Relaxed surfaces of BeCN2 (P63cm)

Miller indices refer to the conventional cell with roughly a = 7.2 Å, c = 4.2 Å. A slab's termination, or an adsorbate's site, needn't be the most stable one. Unless it was free, the lattice is the bulk crystal's, which may come from another functional.

A (21-30) slab (30 Be, 30 C and 60 N atoms), relaxed in r2SCAN with the first 69 atoms held:
120
Lattice="4.2642 0 0 0 19.1832 0 0 0 28.4426" pbc="T T F"
C 0.001 3.638 11.335
N 1.384 3.729 11.257
C 0.001 7.418 11.5
Be 0.009 15.233 11.457
N 1.646 15.36 11.501
N 1.646 1.039 11.577
N 1.384 7.441 11.617
Be 0.009 1.064 11.709
C 2.133 16.538 11.909
N 3.516 16.651 11.948
Be 0.009 12.478 11.987
N 1.646 12.376 12.075
Be 2.141 2.595 12.239
N 3.778 2.697 12.151
N 1.384 17.605 12.278
C 0.001 17.718 12.318
Be 2.141 14.008 12.517
N 3.516 7.632 12.609
N 3.778 14.034 12.649
C 2.133 7.654 12.727
N 3.778 18.896 12.725
Be 2.141 19.023 12.77
C 2.133 11.434 12.891
N 3.516 11.344 12.969
N 1.384 10.58 13.63
C 0.001 10.49 13.709
Be 0.009 2.901 13.83
N 1.646 3.028 13.874
C 0.001 14.269 13.873
N 1.646 7.89 13.95
N 1.384 14.292 13.99
Be 0.009 7.915 14.082
C 2.133 4.205 14.282
N 3.516 4.319 14.321
N 1.646 0.044 14.448
Be 0.009 0.146 14.36
N 3.778 9.548 14.524
Be 2.141 9.446 14.613
N 1.384 5.273 14.652
C 0.001 5.386 14.691
Be 2.141 1.676 14.89
N 3.778 1.702 15.023
N 3.516 14.483 14.982
N 3.778 6.563 15.099
Be 2.141 6.691 15.143
C 2.133 14.506 15.1
N 3.516 18.195 15.342
C 2.133 18.285 15.264
N 1.384 17.431 16.004
C 0.001 17.341 16.082
C 0.001 1.937 16.246
Be 0.009 9.752 16.203
N 1.646 9.879 16.247
N 1.646 14.741 16.323
N 1.384 1.96 16.364
Be 0.009 14.766 16.456
Be 0.009 6.997 16.733
C 2.133 11.057 16.655
N 3.516 11.17 16.694
N 1.646 6.895 16.822
N 3.778 16.399 16.898
N 1.384 12.124 17.025
Be 2.141 16.297 16.986
C 0.001 12.237 17.064
Be 2.141 8.527 17.264
N 3.516 2.151 17.356
N 3.778 8.553 17.396
C 2.133 2.173 17.473
N 3.778 13.415 17.472
N 1.619 2.161 6.685
N 3.522 3.471 6.726
Be 0.06 2.039 6.85
C 2.132 3.364 6.804
N 1.39 4.483 7.101
C 4.26 4.514 7.25
Be 2.186 1.112 7.782
N 3.745 0.949 7.902
N 3.76 5.494 7.956
Be 2.193 5.437 8.141
C 4.253 0.84 9.101
N 1.622 8.561 9.146
N 1.393 0.822 9.196
Be 0.054 8.469 9.299
N 3.517 9.882 9.345
C 2.121 9.755 9.368
Be 0.009 5.683 9.565
N 1.637 5.53 9.704
N 1.386 10.879 9.69
C 4.253 10.964 9.792
Be 2.139 7.232 10.106
N 3.518 0.79 10.244
C 2.143 0.869 10.342
N 3.773 7.228 10.276
N 3.759 12.037 10.365
C 2.135 4.583 10.517
Be 2.191 12.002 10.54
N 3.52 4.496 10.574
Be 2.144 13.604 17.521
C 2.144 6.022 17.703
N 3.521 5.958 17.788
C 4.258 5.11 18.546
N 1.396 5.212 18.507
C 0.012 8.864 18.601
N 1.634 2.48 18.652
Be 0.071 2.722 18.67
N 1.387 8.823 18.724
Be 0.071 13.951 18.938
Be 2.203 3.924 19.138
N 1.639 14.086 19.088
N 3.765 4.128 19.266
N 3.526 9.257 19.679
C 2.123 9.309 19.76
C 2.137 13.435 20.11
N 3.529 13.465 20.265
N 1.615 9.872 20.825
Be 0.056 10.064 20.875
C 0.006 12.528 20.945
N 1.397 12.654 20.975
Be 2.197 11.275 21.387
N 3.756 11.452 21.494
